Relaxed structures from a DFT study of these cases:
- the reaction Al* + F* + Hhfac(g) → Al(hfac)* + HF(g) at a top Al atom (originally bonded to 4 F and 2 O) on amorphous AlOF
- the reaction Al(hfac)* + 2 F* → Al vacancy + AlF2(hfac)(g) at a top Al atom (originally bonded to 4 F and 2 O) on amorphous AlOF
- the reaction Al* + 3 F* → Al vacancy + AlF3(g) at a top Al atom (originally bonded to 4 F and 2 O) on amorphous AlOF
- the reaction Al* + 3 F* + Hhfac(g) → Al vacancy + AlF2(hfac)(g) + HF(g) at a top Al atom (originally bonded to 4 F and 2 O) on amorphous AlOF
- the vacancy left by removing a top Al atom (originally bonded to 4 F and 2 O) and 3 F on amorphous AlOF
- a top Al atom (originally bonded to 4 F and 2 O) carrying 1 hfac (the surface has 1 F fewer) on amorphous AlOF

They can include metastable forms and reference structures, such as a clean host or a free molecule. Learned potentials proposed many of the starting structures, and made any amorphous part.

A slab (Al36C5F41HO38), relaxed in r2SCAN+rVV10 with the first 50 atoms held:
121
Lattice="11.8 0 0 0 11.8 0 0 0 30" pbc="T T F"
F 10.697 7.894 6
F 9.956 0.698 6.312
F 0.081 10.541 6.388
F 7.578 2.884 6.626
F 10.168 3.12 6.922
Al 11.182 9.065 7.038
F 0.736 4.896 7.112
F 4.406 11.67 7.09
F 0.494 1.266 7.216
F 5.581 4.692 7.21
Al 8.903 1.732 7.39
Al 10.992 11.716 7.613
F 3.149 5.864 7.743
O 7.801 0.434 7.751
O 10.007 10.14 7.834
Al 11.315 3.894 7.93
F 7.989 8.231 7.868
F 2.638 10.022 7.952
Al 6.657 3.512 8.078
O 0.449 8.503 8.326
O 5.63 2.116 8.474
Al 1.987 4.706 8.517
Al 3.735 11.307 8.586
O 10.121 1.186 8.706
Al 4.669 5.369 8.722
Al 6.506 0.613 8.793
F 8.25 3.054 8.789
O 0.904 3.211 8.783
F 10.396 4.955 8.819
Al 1.187 1.349 8.881
O 0.516 11.398 8.9
O 2.969 1.115 9.017
O 3.532 3.892 8.958
O 5.281 7.063 9.12
Al 8.951 9.459 9.069
Al 6.886 7.761 9.151
Al 1.305 9.852 9.228
F 1.041 6.029 9.378
O 5.343 11.234 9.398
Al 4.187 2.355 9.492
O 6.14 4.533 9.494
Al 11.675 7.544 9.806
O 9.956 8.141 9.762
O 7.263 9.385 9.835
O 7.86 6.577 10.014
F 2.766 10.49 10.148
Al 9.255 0.782 10.188
F 3.42 5.972 10.242
F 9.342 10.8 10.253
O 7.462 0.971 10.381
F 0.808 1.457 10.615
O 0.756 8.89 10.706
Al 5.931 10.29 10.813
Al 6.99 5.268 10.882
Al 4.437 7.24 10.879
O 4.871 8.925 10.972
O 4.956 2.04 11.079
Al 9.271 7.073 11.074
O 10.999 6.402 11.178
Al 6.709 2.127 11.512
F 2.417 3.422 11.524
O 10.043 1.231 11.613
O 7.476 3.706 11.688
O 5.609 6.114 11.678
F 11.769 3.529 11.76
O 4.712 11.16 11.993
F 2.64 1.087 12.211
Al 1.108 2.178 12.168
O 3.229 7.796 12.211
Al 11.643 5.215 12.289
Al 3.749 9.614 12.27
O 8.331 5.937 12.398
O 9.082 8.277 12.364
Al 0.661 9.37 12.386
F 6.917 9.912 12.372
Al 4.548 1.046 12.617
Al 10.591 0.245 12.88
O 1.463 5.422 12.925
O 10.993 10.244 12.867
O 2.121 10.263 12.856
O 6.384 1.28 13.053
Al 2.855 4.157 13.115
O 0.435 0.854 13.202
F 0.758 7.865 13.221
Al 8.233 4.354 13.26
Al 9.314 9.729 13.35
F 4.103 2.893 13.353
F 10.391 4.794 13.384
Al 5.477 6.02 13.421
Al 2.409 6.861 13.464
O 8.993 11.511 13.621
F 1.638 3.006 13.75
O 3.807 5.55 13.66
F 6.442 4.629 13.847
Al 8.36 7.269 13.76
F 4.705 9.295 13.83
Al 1.942 11.772 13.817
F 8.636 2.866 13.935
O 6.462 7.389 13.939
Al 6.471 9.224 14.004
F 3.667 0.456 14.147
Al 7.492 0.524 14.225
O 8.174 9.002 14.514
O 10.17 7.563 14.629
F 6.454 10.9 14.648
O 8.459 5.619 14.871
F 2.487 7.424 15.029
F 1.486 11.447 15.37
F 7.657 1.136 15.742
F 0.164 9.144 15.677
C 10.449 7.33 15.827
C 8.981 5.451 16.043
F 7.341 3.805 16.433
C 11.429 8.284 16.529
F 9.43 3.225 16.639
C 9.898 6.298 16.603
C 8.544 4.204 16.822
F 0.589 7.613 17.162
F 10.729 8.978 17.447
H 10.233 6.145 17.618
F 8.497 4.481 18.135

A slab (Al36C5F41HO38), relaxed in r2SCAN+rVV10 with the first 50 atoms held:
121
Lattice="11.8 0 0 0 11.8 0 0 0 30" pbc="T T F"
F 10.697 7.894 6
F 9.956 0.698 6.312
F 0.081 10.541 6.388
F 7.578 2.884 6.626
F 10.168 3.12 6.922
Al 11.182 9.065 7.038
F 0.736 4.896 7.112
F 4.406 11.67 7.09
F 0.494 1.266 7.216
F 5.581 4.692 7.21
Al 8.903 1.732 7.39
Al 10.992 11.716 7.613
F 3.149 5.864 7.743
O 7.801 0.434 7.751
O 10.007 10.14 7.834
Al 11.315 3.894 7.93
F 7.989 8.231 7.868
F 2.638 10.022 7.952
Al 6.657 3.512 8.078
O 0.449 8.503 8.326
O 5.63 2.116 8.474
Al 1.987 4.706 8.517
Al 3.735 11.307 8.586
O 10.121 1.186 8.706
Al 4.669 5.369 8.722
Al 6.506 0.613 8.793
F 8.25 3.054 8.789
O 0.904 3.211 8.783
F 10.396 4.955 8.819
Al 1.187 1.349 8.881
O 0.516 11.398 8.9
O 2.969 1.115 9.017
O 3.532 3.892 8.958
O 5.281 7.063 9.12
Al 8.951 9.459 9.069
Al 6.886 7.761 9.151
Al 1.305 9.852 9.228
F 1.041 6.029 9.378
O 5.343 11.234 9.398
Al 4.187 2.355 9.492
O 6.14 4.533 9.494
Al 11.675 7.544 9.806
O 9.956 8.141 9.762
O 7.263 9.385 9.835
O 7.86 6.577 10.014
F 2.766 10.49 10.148
Al 9.255 0.782 10.188
F 3.42 5.972 10.242
F 9.342 10.8 10.253
O 7.462 0.971 10.381
F 0.805 1.46 10.615
O 0.753 8.891 10.705
Al 5.931 10.292 10.813
Al 6.992 5.266 10.885
Al 4.438 7.238 10.881
O 4.877 8.923 10.978
O 4.958 2.042 11.078
Al 9.271 7.069 11.07
O 10.997 6.398 11.182
Al 6.711 2.13 11.514
F 2.411 3.431 11.526
O 10.047 1.233 11.611
O 7.485 3.705 11.69
O 5.606 6.106 11.677
F 11.764 3.527 11.777
O 4.712 11.162 11.992
F 2.641 1.09 12.203
Al 1.111 2.178 12.168
O 3.226 7.796 12.208
Al 11.629 5.213 12.304
Al 3.748 9.614 12.27
O 8.323 5.939 12.391
O 9.091 8.275 12.36
Al 0.658 9.37 12.386
F 6.926 9.923 12.371
Al 4.546 1.048 12.615
Al 10.593 0.248 12.878
O 1.448 5.422 12.944
O 10.989 10.246 12.865
O 2.119 10.265 12.851
O 6.381 1.283 13.055
Al 2.851 4.159 13.119
O 0.437 0.854 13.203
F 0.759 7.87 13.224
Al 8.248 4.358 13.265
Al 9.303 9.74 13.33
F 4.102 2.895 13.351
F 10.345 4.778 13.372
Al 5.474 6.018 13.422
Al 2.406 6.864 13.466
O 8.99 11.517 13.611
O 3.801 5.552 13.658
Al 8.344 7.277 13.74
F 1.643 3 13.752
F 6.436 4.621 13.845
F 4.699 9.311 13.832
Al 1.938 11.767 13.819
F 8.623 2.863 13.949
O 6.445 7.408 13.914
Al 6.467 9.232 14.001
F 3.658 0.458 14.146
Al 7.494 0.532 14.224
O 8.179 9 14.505
F 6.458 10.903 14.647
O 10.191 7.515 14.653
O 8.388 5.698 14.868
F 2.506 7.441 15.024
F 1.472 11.425 15.366
F 0.177 9.085 15.738
F 7.674 1.108 15.752
C 10.354 7.368 15.88
C 8.655 5.704 16.139
F 7.719 3.577 16.523
C 11.425 8.226 16.577
C 9.598 6.507 16.708
F 6.502 5.324 16.926
C 7.751 4.814 16.986
F 0.562 7.447 17.117
F 10.836 8.918 17.57
H 9.768 6.489 17.773
F 8.131 4.798 18.265

A slab (Al36C5F41HO38), relaxed in r2SCAN+rVV10 with the first 50 atoms held:
121
Lattice="11.8 0 0 0 11.8 0 0 0 30" pbc="T T F"
F 10.697 7.894 6
F 9.956 0.698 6.312
F 0.081 10.541 6.388
F 7.578 2.884 6.626
F 10.168 3.12 6.922
Al 11.182 9.065 7.038
F 0.736 4.896 7.112
F 4.406 11.67 7.09
F 0.494 1.266 7.216
F 5.581 4.692 7.21
Al 8.903 1.732 7.39
Al 10.992 11.716 7.613
F 3.149 5.864 7.743
O 7.801 0.434 7.751
O 10.007 10.14 7.834
Al 11.315 3.894 7.93
F 7.989 8.231 7.868
F 2.638 10.022 7.952
Al 6.657 3.512 8.078
O 0.449 8.503 8.326
O 5.63 2.116 8.474
Al 1.987 4.706 8.517
Al 3.735 11.307 8.586
O 10.121 1.186 8.706
Al 4.669 5.369 8.722
Al 6.506 0.613 8.793
F 8.25 3.054 8.789
O 0.904 3.211 8.783
F 10.396 4.955 8.819
Al 1.187 1.349 8.881
O 0.516 11.398 8.9
O 2.969 1.115 9.017
O 3.532 3.892 8.958
O 5.281 7.063 9.12
Al 8.951 9.459 9.069
Al 6.886 7.761 9.151
Al 1.305 9.852 9.228
F 1.041 6.029 9.378
O 5.343 11.234 9.398
Al 4.187 2.355 9.492
O 6.14 4.533 9.494
Al 11.675 7.544 9.806
O 9.956 8.141 9.762
O 7.263 9.385 9.835
O 7.86 6.577 10.014
F 2.766 10.49 10.148
Al 9.255 0.782 10.188
F 3.42 5.972 10.242
F 9.342 10.8 10.253
O 7.462 0.971 10.381
F 0.749 1.454 10.58
O 0.707 8.907 10.711
Al 5.917 10.29 10.81
Al 6.988 5.265 10.905
Al 4.423 7.237 10.867
O 4.859 8.921 10.963
O 4.994 2.067 11.062
Al 9.273 7.064 11.051
O 10.978 6.364 11.154
Al 6.728 2.121 11.54
F 2.412 3.495 11.491
O 9.985 1.205 11.683
O 5.564 6.085 11.666
F 11.791 3.465 11.751
O 7.505 3.694 11.799
F 2.738 1.159 11.972
O 4.707 11.158 11.992
Al 1.188 2.115 12.121
Al 11.599 5.139 12.228
O 3.198 7.776 12.187
Al 3.709 9.606 12.229
O 8.214 5.996 12.289
O 9.191 8.23 12.415
Al 0.571 9.412 12.388
F 6.886 9.879 12.384
Al 4.485 1.067 12.555
O 2.094 10.233 12.769
O 1.37 5.422 12.945
O 10.951 10.307 12.987
Al 10.542 0.399 13.11
O 0.555 0.778 13.118
O 6.328 1.273 13.073
Al 2.806 4.167 13.103
F 10.195 4.632 13.165
F 0.669 7.898 13.225
F 4.083 2.914 13.329
Al 8.281 4.518 13.293
Al 9.265 9.763 13.316
Al 5.374 6.046 13.401
Al 2.322 6.884 13.448
Al 8.156 7.317 13.633
O 8.822 11.466 13.567
F 1.633 2.98 13.708
O 3.727 5.559 13.662
F 4.618 9.322 13.818
F 6.488 4.825 13.915
O 6.33 7.444 13.869
Al 1.856 11.61 13.861
Al 6.384 9.227 14.013
F 3.485 0.484 14.092
Al 7.358 0.408 14.211
O 8.39 3.241 14.519
O 8.14 8.956 14.469
F 8.692 6.003 14.647
O 10.42 1.41 14.706
F 6.33 10.841 14.72
F 2.455 7.474 14.996
F 1.366 10.918 15.274
F 7.536 1.024 15.74
C 10.529 1.914 15.848
C 8.512 3.244 15.791
F 1.054 1.597 16.093
F 6.16 3.356 16.105
C 9.633 2.799 16.451
C 7.316 3.744 16.637
C 11.688 1.42 16.737
F 7.307 5.086 16.717
F 11.525 0.136 17.036
H 9.718 2.965 17.513
F 11.769 2.108 17.883
F 7.389 3.269 17.883

A slab (Al36C5F41HO38), relaxed in r2SCAN+rVV10 with the first 50 atoms held:
121
Lattice="11.8 0 0 0 11.8 0 0 0 30" pbc="T T F"
F 10.697 7.894 6
F 9.956 0.698 6.312
F 0.081 10.541 6.388
F 7.578 2.884 6.626
F 10.168 3.12 6.922
Al 11.182 9.065 7.038
F 0.736 4.896 7.112
F 4.406 11.67 7.09
F 0.494 1.266 7.216
F 5.581 4.692 7.21
Al 8.903 1.732 7.39
Al 10.992 11.716 7.613
F 3.149 5.864 7.743
O 7.801 0.434 7.751
O 10.007 10.14 7.834
Al 11.315 3.894 7.93
F 7.989 8.231 7.868
F 2.638 10.022 7.952
Al 6.657 3.512 8.078
O 0.449 8.503 8.326
O 5.63 2.116 8.474
Al 1.987 4.706 8.517
Al 3.735 11.307 8.586
O 10.121 1.186 8.706
Al 4.669 5.369 8.722
Al 6.506 0.613 8.793
F 8.25 3.054 8.789
O 0.904 3.211 8.783
F 10.396 4.955 8.819
Al 1.187 1.349 8.881
O 0.516 11.398 8.9
O 2.969 1.115 9.017
O 3.532 3.892 8.958
O 5.281 7.063 9.12
Al 8.951 9.459 9.069
Al 6.886 7.761 9.151
Al 1.305 9.852 9.228
F 1.041 6.029 9.378
O 5.343 11.234 9.398
Al 4.187 2.355 9.492
O 6.14 4.533 9.494
Al 11.675 7.544 9.806
O 9.956 8.141 9.762
O 7.263 9.385 9.835
O 7.86 6.577 10.014
F 2.766 10.49 10.148
Al 9.255 0.782 10.188
F 3.42 5.972 10.242
F 9.342 10.8 10.253
O 7.462 0.971 10.381
F 0.796 1.429 10.619
O 0.761 8.894 10.7
Al 5.921 10.281 10.811
Al 6.97 5.266 10.905
Al 4.44 7.209 10.908
O 4.901 8.89 11.019
O 4.957 2.003 11.061
Al 9.301 7.045 11.053
O 11.052 6.457 11.162
F 9.91 4.178 11.28
Al 6.68 2.1 11.508
F 2.471 3.35 11.49
O 10.02 1.205 11.651
O 7.418 3.668 11.712
O 5.575 6.04 11.726
F 0.088 3.342 12.017
O 4.711 11.127 12.013
F 2.712 1.019 12.088
Al 11.606 5.095 12.13
Al 1.236 2.043 12.195
O 3.214 7.767 12.218
Al 3.746 9.573 12.293
O 8.282 5.923 12.356
O 9.16 8.202 12.408
Al 0.653 9.316 12.385
F 6.939 9.957 12.388
Al 4.505 1.025 12.593
Al 8.864 4.275 12.649
O 1.443 5.36 12.801
Al 10.619 0.207 12.888
O 2.115 10.196 12.881
O 10.991 10.206 12.881
O 6.376 1.231 13.047
Al 2.844 4.12 13.066
O 0.499 0.747 13.224
F 0.699 7.828 13.24
F 4.161 2.855 13.313
Al 9.297 9.705 13.312
Al 2.337 6.799 13.428
F 10.48 4.957 13.454
Al 5.412 6.014 13.482
O 3.75 5.506 13.643
O 8.985 11.473 13.59
Al 8.221 7.257 13.698
F 1.776 2.892 13.775
O 6.386 7.44 13.835
F 4.676 9.322 13.869
Al 1.889 11.608 13.942
Al 6.448 9.221 14.003
O 8.758 3.22 14.085
F 3.551 0.436 14.161
Al 7.45 0.385 14.153
O 6.425 4.762 14.333
O 8.17 8.992 14.471
F 6.418 10.865 14.722
F 8.828 6.341 14.957
F 2.467 7.38 14.986
F 10.455 1.678 15.364
C 8.713 3.299 15.35
F 1.376 11.185 15.448
F 7.719 1.146 15.604
C 6.631 4.543 15.574
C 9.94 2.707 16.064
F 10.88 3.66 16.122
C 7.72 3.894 16.116
F 5.082 6.233 16.109
F 4.498 4.176 16.479
C 5.527 5.029 16.522
H 7.785 3.805 17.188
F 9.678 2.294 17.295
F 5.933 5.145 17.781

A slab (Al36C5F41HO38), relaxed in r2SCAN+rVV10 with the first 50 atoms held:
121
Lattice="11.8 0 0 0 11.8 0 0 0 30" pbc="T T F"
F 10.697 7.894 6
F 9.956 0.698 6.312
F 0.081 10.541 6.388
F 7.578 2.884 6.626
F 10.168 3.12 6.922
Al 11.182 9.065 7.038
F 0.736 4.896 7.112
F 4.406 11.67 7.09
F 0.494 1.266 7.216
F 5.581 4.692 7.21
Al 8.903 1.732 7.39
Al 10.992 11.716 7.613
F 3.149 5.864 7.743
O 7.801 0.434 7.751
O 10.007 10.14 7.834
Al 11.315 3.894 7.93
F 7.989 8.231 7.868
F 2.638 10.022 7.952
Al 6.657 3.512 8.078
O 0.449 8.503 8.326
O 5.63 2.116 8.474
Al 1.987 4.706 8.517
Al 3.735 11.307 8.586
O 10.121 1.186 8.706
Al 4.669 5.369 8.722
Al 6.506 0.613 8.793
F 8.25 3.054 8.789
O 0.904 3.211 8.783
F 10.396 4.955 8.819
Al 1.187 1.349 8.881
O 0.516 11.398 8.9
O 2.969 1.115 9.017
O 3.532 3.892 8.958
O 5.281 7.063 9.12
Al 8.951 9.459 9.069
Al 6.886 7.761 9.151
Al 1.305 9.852 9.228
F 1.041 6.029 9.378
O 5.343 11.234 9.398
Al 4.187 2.355 9.492
O 6.14 4.533 9.494
Al 11.675 7.544 9.806
O 9.956 8.141 9.762
O 7.263 9.385 9.835
O 7.86 6.577 10.014
F 2.766 10.49 10.148
Al 9.255 0.782 10.188
F 3.42 5.972 10.242
F 9.342 10.8 10.253
O 7.462 0.971 10.381
F 0.746 1.441 10.596
O 0.73 8.892 10.705
Al 6.982 5.26 10.908
Al 4.45 7.23 10.921
Al 5.982 10.318 10.859
Al 9.259 7.078 11.037
O 4.96 2.051 11.075
O 10.968 6.386 11.14
O 4.998 8.887 11.129
Al 6.706 2.104 11.535
F 2.38 3.435 11.507
O 9.995 1.243 11.649
O 5.558 6.02 11.716
F 11.753 3.474 11.757
O 7.523 3.672 11.8
O 4.712 11.144 12.038
F 2.653 1.101 12.087
F 7.312 10.382 12.138
Al 1.12 2.108 12.151
Al 11.629 5.172 12.188
O 3.21 7.777 12.222
O 8.172 5.99 12.334
O 9.022 8.261 12.328
Al 0.538 9.394 12.375
Al 3.779 9.584 12.366
Al 4.482 1.045 12.597
O 10.812 10.248 12.772
Al 10.53 0.236 12.922
O 1.394 5.413 12.907
O 2.059 10.219 12.863
O 6.321 1.301 13.076
Al 2.789 4.137 13.107
Al 8.917 9.88 13.081
O 0.427 0.798 13.195
F 10.241 4.774 13.163
F 0.645 7.877 13.209
F 4.053 2.882 13.345
Al 8.282 4.493 13.276
Al 5.389 5.937 13.467
Al 2.33 6.865 13.459
Al 8.001 7.416 13.558
F 1.589 2.973 13.73
O 3.722 5.506 13.693
O 8.915 11.6 13.681
Al 1.837 11.655 13.895
F 6.539 4.677 13.981
O 6.257 7.339 14.007
F 4.611 9.317 13.951
F 3.499 0.465 14.14
Al 7.346 0.445 14.244
O 7.989 9.024 14.378
O 8.869 3.283 14.52
O 8.658 6.057 14.726
F 6.337 10.906 14.723
Al 6.207 9.055 14.794
F 2.367 7.399 15.027
F 10.265 1.214 15.418
F 1.289 11.263 15.4
F 7.524 1.317 15.644
C 9.475 3.465 15.611
C 9.272 5.889 15.842
F 10.374 7.944 15.762
C 10.25 2.276 16.221
C 9.637 4.658 16.329
F 11.525 2.662 16.401
F 5.873 8.805 16.387
C 9.663 7.166 16.593
F 8.573 7.819 16.979
H 10.181 4.616 17.259
F 9.746 1.933 17.397
F 10.408 6.897 17.661

A slab (Al36C5F41HO38), relaxed in r2SCAN+rVV10 with the first 50 atoms held:
121
Lattice="11.8 0 0 0 11.8 0 0 0 30" pbc="T T F"
F 10.697 7.894 6
F 9.956 0.698 6.312
F 0.081 10.541 6.388
F 7.578 2.884 6.626
F 10.168 3.12 6.922
Al 11.182 9.065 7.038
F 0.736 4.896 7.112
F 4.406 11.67 7.09
F 0.494 1.266 7.216
F 5.581 4.692 7.21
Al 8.903 1.732 7.39
Al 10.992 11.716 7.613
F 3.149 5.864 7.743
O 7.801 0.434 7.751
O 10.007 10.14 7.834
Al 11.315 3.894 7.93
F 7.989 8.231 7.868
F 2.638 10.022 7.952
Al 6.657 3.512 8.078
O 0.449 8.503 8.326
O 5.63 2.116 8.474
Al 1.987 4.706 8.517
Al 3.735 11.307 8.586
O 10.121 1.186 8.706
Al 4.669 5.369 8.722
Al 6.506 0.613 8.793
F 8.25 3.054 8.789
O 0.904 3.211 8.783
F 10.396 4.955 8.819
Al 1.187 1.349 8.881
O 0.516 11.398 8.9
O 2.969 1.115 9.017
O 3.532 3.892 8.958
O 5.281 7.063 9.12
Al 8.951 9.459 9.069
Al 6.886 7.761 9.151
Al 1.305 9.852 9.228
F 1.041 6.029 9.378
O 5.343 11.234 9.398
Al 4.187 2.355 9.492
O 6.14 4.533 9.494
Al 11.675 7.544 9.806
O 9.956 8.141 9.762
O 7.263 9.385 9.835
O 7.86 6.577 10.014
F 2.766 10.49 10.148
Al 9.255 0.782 10.188
F 3.42 5.972 10.242
F 9.342 10.8 10.253
O 7.462 0.971 10.381
F 0.722 1.452 10.567
O 0.749 8.885 10.716
Al 5.91 10.283 10.785
Al 7 5.257 10.918
Al 4.443 7.213 10.917
O 4.986 2.068 11.05
Al 9.272 7.055 11.057
O 4.949 8.878 11.096
O 10.979 6.358 11.16
Al 6.72 2.151 11.5
F 2.404 3.467 11.49
O 9.981 1.153 11.696
O 5.565 6.04 11.703
F 11.786 3.446 11.758
O 7.535 3.68 11.791
F 2.732 1.133 11.932
O 4.717 11.138 12.05
Al 1.178 2.087 12.109
Al 11.599 5.124 12.231
F 7.082 10.369 12.167
O 8.196 5.968 12.29
O 3.252 7.742 12.276
O 9.165 8.193 12.441
Al 0.669 9.358 12.405
Al 3.835 9.544 12.429
Al 4.457 1.072 12.536
O 2.164 10.174 12.92
O 6.34 1.249 13.011
O 1.375 5.379 12.954
O 11.027 10.207 12.996
Al 10.586 0.28 13.064
O 0.57 0.724 13.077
Al 2.796 4.123 13.108
F 10.192 4.615 13.162
F 0.704 7.835 13.226
F 4.092 2.876 13.304
Al 8.298 4.498 13.339
Al 5.378 5.963 13.447
Al 9.369 9.629 13.442
Al 7.195 11.609 13.42
Al 2.34 6.823 13.496
Al 8.087 7.282 13.627
O 8.892 11.332 13.551
F 1.642 2.917 13.709
O 3.724 5.489 13.7
F 6.484 4.689 13.883
Al 1.873 11.628 13.908
O 6.316 7.318 14.011
F 4.739 9.293 13.975
F 3.507 0.512 14.076
O 8.149 8.867 14.538
O 8.514 3.172 14.553
F 8.656 5.936 14.63
O 10.435 1.107 14.749
F 6.46 10.82 14.758
Al 6.321 8.933 14.88
F 2.427 7.405 15.047
F 1.393 11.308 15.449
C 8.182 2.728 15.696
F 10.572 10.405 15.734
C 9.778 0.858 15.782
F 5.842 3.012 15.83
C 8.756 1.638 16.329
C 6.984 3.375 16.435
F 7.07 4.704 16.436
F 5.932 8.768 16.465
C 10.122 11.366 16.567
F 9.051 10.877 17.198
H 8.339 1.33 17.274
F 11.069 11.618 17.464
F 6.915 2.971 17.706

A slab (Al36C5F41HO38), relaxed in r2SCAN+rVV10 with the first 50 atoms held:
121
Lattice="11.8 0 0 0 11.8 0 0 0 30" pbc="T T F"
F 10.697 7.894 6
F 9.956 0.698 6.312
F 0.081 10.541 6.388
F 7.578 2.884 6.626
F 10.168 3.12 6.922
Al 11.182 9.065 7.038
F 0.736 4.896 7.112
F 4.406 11.67 7.09
F 0.494 1.266 7.216
F 5.581 4.692 7.21
Al 8.903 1.732 7.39
Al 10.992 11.716 7.613
F 3.149 5.864 7.743
O 7.801 0.434 7.751
O 10.007 10.14 7.834
Al 11.315 3.894 7.93
F 7.989 8.231 7.868
F 2.638 10.022 7.952
Al 6.657 3.512 8.078
O 0.449 8.503 8.326
O 5.63 2.116 8.474
Al 1.987 4.706 8.517
Al 3.735 11.307 8.586
O 10.121 1.186 8.706
Al 4.669 5.369 8.722
Al 6.506 0.613 8.793
F 8.25 3.054 8.789
O 0.904 3.211 8.783
F 10.396 4.955 8.819
Al 1.187 1.349 8.881
O 0.516 11.398 8.9
O 2.969 1.115 9.017
O 3.532 3.892 8.958
O 5.281 7.063 9.12
Al 8.951 9.459 9.069
Al 6.886 7.761 9.151
Al 1.305 9.852 9.228
F 1.041 6.029 9.378
O 5.343 11.234 9.398
Al 4.187 2.355 9.492
O 6.14 4.533 9.494
Al 11.675 7.544 9.806
O 9.956 8.141 9.762
O 7.263 9.385 9.835
O 7.86 6.577 10.014
F 2.766 10.49 10.148
Al 9.255 0.782 10.188
F 3.42 5.972 10.242
F 9.342 10.8 10.253
O 7.462 0.971 10.381
F 0.748 1.432 10.6
O 0.768 8.87 10.708
Al 5.936 10.294 10.81
Al 6.978 5.265 10.918
Al 9.285 7.034 11.039
Al 4.482 7.175 10.994
O 4.952 2.045 11.059
O 10.999 6.37 11.149
O 5.018 8.857 11.157
Al 6.695 2.159 11.469
F 2.402 3.399 11.487
O 7.562 3.668 11.642
O 10.012 1.155 11.66
F 11.768 3.456 11.771
O 5.583 5.991 11.793
O 4.728 11.135 12.046
F 2.669 1.068 12.069
Al 1.142 2.106 12.149
Al 11.631 5.158 12.238
F 7.201 10.527 12.174
O 8.282 5.926 12.31
O 3.239 7.771 12.276
O 9.149 8.22 12.384
Al 0.733 9.295 12.4
Al 3.859 9.544 12.439
Al 4.472 1.053 12.569
Al 10.637 0.161 12.885
O 1.421 5.373 12.913
O 2.17 10.195 12.906
O 11.056 10.16 12.922
O 6.362 1.273 12.999
Al 2.826 4.11 13.079
O 0.48 0.774 13.194
Al 8.348 4.333 13.195
F 10.279 4.731 13.234
F 4.092 2.831 13.318
F 0.713 7.806 13.255
Al 9.389 9.628 13.415
Al 2.404 6.786 13.497
Al 7.353 11.745 13.473
O 3.754 5.467 13.638
Al 8.101 7.296 13.558
F 1.647 2.934 13.719
Al 5.467 5.908 13.653
O 9.068 11.409 13.671
F 6.6 4.551 13.814
O 6.348 7.454 13.804
Al 1.888 11.641 13.908
F 4.725 9.369 14.019
F 3.54 0.469 14.14
F 8.667 2.953 14.091
O 8.213 8.89 14.523
F 6.556 10.86 14.723
O 8.529 5.992 14.776
Al 6.362 8.988 14.779
F 2.477 7.383 15.043
F 1.337 11.241 15.408
O 5.463 5.888 15.617
C 8.537 6.001 16.085
F 10.661 6.994 16.072
F 10.567 4.837 16.255
F 6.013 8.695 16.372
C 9.968 5.979 16.621
C 6.078 6.066 16.668
C 7.488 6.043 16.945
F 3.99 6.697 17.601
F 10.041 6.089 17.945
C 5.179 6.23 17.919
H 7.743 6.104 17.993
F 5.03 5.001 18.465
F 5.735 7.019 18.841
